Relaxed crystal structures

Mn3Fe3SiP2 (P-62m), relaxed in PBE:
{"group": "P-62m", "cell": {"a": 6.113, "c": 3.269}, "sites": [["Fe", "3f", 0.2633, 0, 0], ["Mn", "3g", 0.5962, 0, 0.5], ["P", "2c", "1/3", "2/3", 0], ["Si", "1b", 0, 0, 0.5]]}

Mn3Fe3BP2 (P-62m), relaxed in PBE:
{"group": "P-62m", "cell": {"a": 5.97, "c": 3.122}, "sites": [["Fe", "3f", 0.2449, 0, 0], ["Mn", "3g", 0.6076, 0, 0.5], ["P", "2c", "1/3", "2/3", 0], ["B", "1b", 0, 0, 0.5]]}

Mn3Fe3GeP2 (P-62m), relaxed in PBE:
{"group": "P-62m", "cell": {"a": 5.887, "c": 3.603}, "sites": [["Fe", "3f", 0.2649, 0, 0], ["Mn", "3g", 0.5755, 0, 0.5], ["P", "2c", "1/3", "2/3", 0], ["Ge", "1b", 0, 0, 0.5]]}

Mn3Fe9B2P4 (P-62m), relaxed in PBE:
{"group": "P-62m", "cell": {"a": 5.967, "c": 6.237}, "sites": [["Fe", "6i", 0.2456, 0, 0.2557], ["Mn", "3f", 0.6081, 0, 0], ["Fe", "3g", 0.6089, 0, 0.5], ["P", "4h", "1/3", "2/3", 0.248], ["B", "1a", 0, 0, 0], ["B", "1b", 0, 0, 0.5]]}

MnFe2P (I-4), relaxed in PBE:
{"group": "I-4", "cell": {"a": 9.062, "c": 4.4}, "sites": [["Fe", "8g", 0.078, 0.1067, 0.2347], ["Mn", "8g", 0.3648, 0.0354, 0.9853], ["Fe", "8g", 0.1659, 0.2223, 0.7567], ["P", "8g", 0.2904, 0.0498, 0.4929]]}

Mn2Fe4BP2 (Amm2), relaxed in PBE:
{"group": "Amm2", "cell": {"a": 3.117, "b": 10.362, "c": 5.97}, "sites": [["Fe", "2a", 0, 0, 0.2456], ["Fe", "4d", 0, 0.1215, 0.8741], ["Fe", "2b", 0.5, 0, 0.6077], ["Mn", "4e", 0.5, 0.3044, 0.6956], ["P", "4d", 0, 0.3322, -0.0019], ["B", "2b", 0.5, 0, -0.0003]]}
